Relaxed structures: CdTiTeO6

Films of CdTiTeO6 with (11-20) faces were cut to different thicknesses. Each has the bulk's composition, and bare surfaces. Indices refer to the conventional cell of the ordered crystal (P312). The in-plane lattice was held at the bulk's, and all atoms relaxed.

CdTiTeO6 (P312), relaxed in r2SCAN+D3(BJ)-ATM:
{"group": "P312", "cell": {"a": 5.153, "c": 4.779}, "sites": [["Cd", "1a", 0, 0, 0], ["O", "6l", 0.3725, 0.0056, 0.2792], ["Te", "1f", "2/3", "1/3", 0.5], ["Ti", "1d", "1/3", "2/3", 0.5]]}

The (11-20) surface of CdTiTeO6 (P312), 5.2 Å film, relaxed in HSE06:
18
Lattice="8.9114 0 0 0 4.8487 0 0 0 17.5155" pbc="T T F"
O 6.126 3.367 6.567
O 2.782 3.708 6.583
O 8.847 3.63 6.82
Ti 1.573 2.894 7.418
Te 7.431 2.645 7.605
Cd 4.508 4.581 7.625
O 8.815 1.409 7.89
O 2.808 1.419 8.226
O 6.124 1.312 8.319
O 1.668 3.537 9.197
O 7.264 3.43 9.289
O 4.359 3.44 9.625
Cd 0.052 0.267 9.891
Te 2.975 2.204 9.911
Ti 6.028 1.955 10.097
O 4.392 1.219 10.696
O 7.237 1.14 10.932
O 1.671 1.481 10.948

The (11-20) surface of CdTiTeO6 (P312), 5.2 Å film, relaxed in PBEsol:
18
Lattice="8.9432 0 0 0 4.7866 0 0 0 17.5155" pbc="T T F"
O 6.142 3.369 6.539
O 2.805 3.672 6.588
O 8.898 3.603 6.78
Ti 1.575 2.858 7.432
Te 7.456 2.625 7.584
Cd 4.514 4.515 7.635
O 8.864 1.376 7.886
O 2.81 1.373 8.225
O 6.123 1.276 8.307
O 1.652 3.51 9.208
O 7.281 3.413 9.291
O 4.393 3.411 9.629
Cd 0.043 0.272 9.881
Te 2.984 2.162 9.932
Ti 6.047 1.929 10.084
O 4.426 1.183 10.736
O 7.277 1.114 10.927
O 1.67 1.417 10.977

The (11-20) surface of CdTiTeO6 (P312), 5.2 Å film, relaxed in r2SCAN:
18
Lattice="8.9433 0 0 0 4.8099 0 0 0 17.5155" pbc="T T F"
O 6.141 3.369 6.564
O 2.798 3.688 6.572
O 8.884 3.617 6.801
Ti 1.578 2.868 7.413
Te 7.456 2.631 7.594
Cd 4.512 4.562 7.633
O 8.853 1.39 7.892
O 2.824 1.39 8.225
O 6.141 1.291 8.319
O 1.669 3.519 9.196
O 7.295 3.42 9.29
O 4.382 3.42 9.623
Cd 0.041 0.248 9.882
Te 2.985 2.179 9.922
Ti 6.05 1.942 10.103
O 4.413 1.193 10.715
O 7.27 1.122 10.944
O 1.67 1.441 10.952

The (11-20) surface of CdTiTeO6 (P312), 5.2 Å film, relaxed in r2SCAN+D3(BJ)-ATM:
18
Lattice="8.9264 0 0 0 4.7793 0 0 0 17.5155" pbc="T T F"
O 6.125 3.341 6.56
O 2.793 3.662 6.561
O 8.866 3.595 6.792
Ti 1.575 2.848 7.409
Te 7.442 2.611 7.592
Cd 4.502 4.536 7.627
O 8.841 1.374 7.895
O 2.821 1.377 8.228
O 6.131 1.274 8.324
O 1.668 3.505 9.192
O 7.284 3.403 9.288
O 4.377 3.405 9.62
Cd 0.039 0.243 9.889
Te 2.979 2.168 9.923
Ti 6.038 1.932 10.106
O 4.403 1.184 10.723
O 7.256 1.117 10.954
O 1.662 1.439 10.956

The (11-20) surface of CdTiTeO6 (P312), 7.7 Å film, relaxed in HSE06:
27
Lattice="8.9114 0 0 0 4.8487 0 0 0 20.0972" pbc="T T F"
O 6.171 3.394 6.489
O 2.829 3.785 6.66
O 0.001 3.571 6.75
Ti 1.627 2.89 7.423
Te 7.455 2.627 7.524
Cd 4.557 4.773 7.592
O 8.783 1.391 7.94
O 2.802 1.54 8.368
O 6.09 1.457 8.366
O 7.248 3.555 9.15
O 1.601 3.567 9.216
O 4.394 3.522 9.487
Cd 8.859 0 10.049
Te 2.908 2.424 10.049
Ti 5.877 2.424 10.049
O 4.394 1.327 10.611
O 1.601 1.282 10.881
O 7.248 1.294 10.948
O 2.802 3.309 11.729
O 6.09 3.392 11.731
O 8.783 3.458 12.158
Cd 4.557 0.075 12.506
Te 7.455 2.222 12.573
Ti 1.627 1.959 12.674
O 0.001 1.278 13.347
O 2.829 1.063 13.437
O 6.171 1.454 13.608

The (11-20) surface of CdTiTeO6 (P312), 7.7 Å film, relaxed in PBEsol:
27
Lattice="8.9432 0 0 0 4.7866 0 0 0 20.0972" pbc="T T F"
O 6.186 3.393 6.475
O 0.013 3.517 6.694
O 2.849 3.751 6.654
Ti 1.629 2.844 7.42
Te 7.479 2.588 7.508
Cd 4.566 4.707 7.587
O 8.841 1.358 7.976
O 6.098 1.41 8.358
O 2.809 1.489 8.355
O 1.595 3.545 9.199
O 7.264 3.529 9.153
O 4.42 3.503 9.488
Cd 8.883 0 10.049
Te 2.92 2.393 10.049
Ti 5.905 2.393 10.049
O 4.42 1.284 10.609
O 1.595 1.242 10.898
O 7.264 1.257 10.944
O 2.809 3.298 11.743
O 6.098 3.377 11.74
O 8.841 3.428 12.121
Cd 4.566 0.08 12.511
Te 7.479 2.199 12.59
Ti 1.629 1.943 12.677
O 2.849 1.035 13.443
O 0.013 1.27 13.404
O 6.186 1.393 13.622

The (11-20) surface of CdTiTeO6 (P312), 7.7 Å film, relaxed in r2SCAN:
27
Lattice="8.9433 0 0 0 4.8099 0 0 0 20.0972" pbc="T T F"
O 6.186 3.388 6.488
O 2.84 3.759 6.644
O 0.001 3.53 6.715
Ti 1.63 2.854 7.417
Te 7.479 2.595 7.513
Cd 4.561 4.742 7.588
O 8.827 1.368 7.977
O 6.109 1.421 8.359
O 2.819 1.503 8.363
O 7.27 3.536 9.144
O 1.609 3.55 9.206
O 4.413 3.508 9.484
Cd 8.888 0 10.049
Te 2.924 2.405 10.049
Ti 5.905 2.405 10.049
O 4.413 1.302 10.613
O 1.609 1.26 10.891
O 7.27 1.274 10.953
O 2.819 3.307 11.735
O 6.109 3.389 11.738
O 8.827 3.441 12.12
Cd 4.561 0.068 12.509
Te 7.479 2.215 12.585
Ti 1.63 1.956 12.681
O 0.001 1.28 13.382
O 2.84 1.051 13.453
O 6.186 1.422 13.609

The (11-20) surface of CdTiTeO6 (P312), 7.7 Å film, relaxed in r2SCAN+D3(BJ)-ATM:
27
Lattice="8.9264 0 0 0 4.7793 0 0 0 20.0972" pbc="T T F"
O 6.169 3.358 6.486
O 2.835 3.726 6.636
O 0 3.508 6.711
Ti 1.625 2.827 7.416
Te 7.464 2.574 7.512
Cd 4.546 4.716 7.584
O 8.816 1.353 7.98
O 6.1 1.401 8.363
O 2.815 1.482 8.366
O 7.257 3.517 9.141
O 1.607 3.529 9.202
O 4.406 3.49 9.481
Cd 8.874 0 10.049
Te 2.92 2.39 10.049
Ti 5.897 2.39 10.049
O 4.406 1.289 10.617
O 1.607 1.25 10.895
O 7.257 1.262 10.956
O 2.815 3.298 11.731
O 6.1 3.378 11.734
O 8.816 3.427 12.117
Cd 4.546 0.063 12.513
Te 7.464 2.205 12.585
Ti 1.625 1.953 12.681
O 0 1.272 13.386
O 2.835 1.053 13.461
O 6.169 1.421 13.612

The (11-20) surface of CdTiTeO6 (P312), 10.3 Å film, relaxed in HSE06:
36
Lattice="8.9114 0 0 0 4.8487 0 0 0 22.6789" pbc="T T F"
O 6.166 3.389 6.521
O 2.838 3.791 6.618
O 8.909 3.595 6.752
Ti 1.638 2.915 7.407
Te 7.468 2.669 7.565
Cd 4.561 4.751 7.59
O 8.802 1.424 7.961
O 2.811 1.542 8.342
O 6.125 1.442 8.396
O 1.638 3.616 9.175
O 7.263 3.574 9.19
O 4.427 3.508 9.47
Cd 8.882 0.148 9.999
Te 2.929 2.44 10.011
Ti 5.889 2.333 10.072
O 4.373 1.349 10.675
O 1.6 1.433 10.918
O 7.252 1.386 11.034
O 2.796 3.462 11.645
O 6.055 3.416 11.761
O 8.828 3.5 12.003
Ti 1.433 2.516 12.607
Te 7.385 2.409 12.668
Cd 4.427 4.701 12.68
O 8.883 1.341 13.209
O 6.094 1.233 13.504
O 2.807 1.275 13.489
O 7.267 3.307 14.337
O 1.67 3.407 14.283
O 4.346 3.425 14.718
Cd 0.105 0.097 15.089
Te 3.013 2.18 15.113
Ti 6.093 1.934 15.272
O 4.453 1.253 15.927
O 7.293 1.058 16.061
O 1.71 1.459 16.157

The (11-20) surface of CdTiTeO6 (P312), 10.3 Å film, relaxed in PBEsol:
36
Lattice="8.9432 0 0 0 4.7866 0 0 0 22.6789" pbc="T T F"
O 6.183 3.382 6.5
O 2.859 3.746 6.613
O 0.013 3.542 6.698
Ti 1.639 2.861 7.403
Te 7.495 2.627 7.546
Cd 4.572 4.679 7.581
O 8.859 1.383 7.98
O 2.82 1.477 8.327
O 6.135 1.386 8.378
O 7.28 3.538 9.194
O 1.626 3.578 9.161
O 4.451 3.472 9.467
Cd 8.91 0.139 10.002
Te 2.939 2.39 10.01
Ti 5.913 2.289 10.063
O 4.398 1.294 10.693
O 1.596 1.383 10.941
O 7.273 1.341 11.028
O 2.801 3.446 11.65
O 6.067 3.403 11.738
O 8.87 3.493 11.986
Ti 1.441 2.498 12.616
Te 7.41 2.396 12.669
Cd 4.438 4.648 12.677
O 8.923 1.314 13.211
O 2.809 1.249 13.485
O 6.098 1.209 13.518
O 1.664 3.401 14.301
O 7.291 3.309 14.352
O 4.388 3.404 14.699
Cd 0.1 0.108 15.097
Te 3.024 2.159 15.133
Ti 6.11 1.926 15.275
O 4.485 1.245 15.981
O 7.331 1.04 16.066
O 1.711 1.405 16.178

The (11-20) surface of CdTiTeO6 (P312), 10.3 Å film, relaxed in r2SCAN:
36
Lattice="8.9433 0 0 0 4.8099 0 0 0 22.6789" pbc="T T F"
O 6.179 3.377 6.519
O 2.85 3.753 6.602
O 8.942 3.557 6.721
Ti 1.639 2.869 7.397
Te 7.493 2.634 7.552
Cd 4.564 4.719 7.584
O 8.845 1.394 7.979
O 2.83 1.492 8.335
O 6.146 1.399 8.387
O 7.288 3.545 9.188
O 1.64 3.583 9.163
O 4.445 3.479 9.463
Cd 8.913 0.131 10.006
Te 2.942 2.405 10.009
Ti 5.915 2.306 10.07
O 4.391 1.312 10.692
O 1.605 1.398 10.926
O 7.277 1.357 11.04
O 2.806 3.453 11.639
O 6.077 3.412 11.753
O 8.863 3.498 11.987
Ti 1.443 2.504 12.609
Te 7.414 2.405 12.67
Cd 4.441 4.679 12.673
O 8.916 1.331 13.216
O 6.112 1.227 13.515
O 2.816 1.265 13.491
O 7.301 3.318 14.344
O 1.674 3.411 14.292
O 4.374 3.416 14.7
Cd 0.092 0.091 15.095
Te 3.021 2.176 15.127
Ti 6.111 1.941 15.282
O 4.47 1.253 15.958
O 7.322 1.057 16.077
O 1.708 1.433 16.16

The (11-20) surface of CdTiTeO6 (P312), 10.3 Å film, relaxed in r2SCAN+D3(BJ)-ATM:
36
Lattice="8.9264 0 0 0 4.7793 0 0 0 22.6789" pbc="T T F"
O 6.161 3.348 6.519
O 2.843 3.72 6.597
O 8.923 3.534 6.719
Ti 1.633 2.841 7.398
Te 7.477 2.611 7.553
Cd 4.548 4.692 7.583
O 8.833 1.376 7.983
O 2.826 1.469 8.34
O 6.136 1.377 8.391
O 7.275 3.521 9.188
O 1.638 3.559 9.162
O 4.438 3.458 9.462
Cd 8.897 0.127 10.009
Te 2.938 2.386 10.01
Ti 5.907 2.289 10.072
O 4.384 1.297 10.696
O 1.604 1.382 10.93
O 7.264 1.341 11.044
O 2.801 3.439 11.635
O 6.067 3.397 11.749
O 8.848 3.483 11.983
Ti 1.443 2.49 12.607
Te 7.401 2.393 12.669
Cd 4.434 4.652 12.67
O 8.901 1.321 13.217
O 6.101 1.22 13.517
O 2.812 1.258 13.491
O 7.289 3.311 14.339
O 1.673 3.402 14.287
O 4.37 3.404 14.696
Cd 0.085 0.087 15.096
Te 3.014 2.169 15.126
Ti 6.096 1.938 15.281
O 4.46 1.245 15.96
O 7.306 1.06 16.082
O 1.698 1.431 16.16
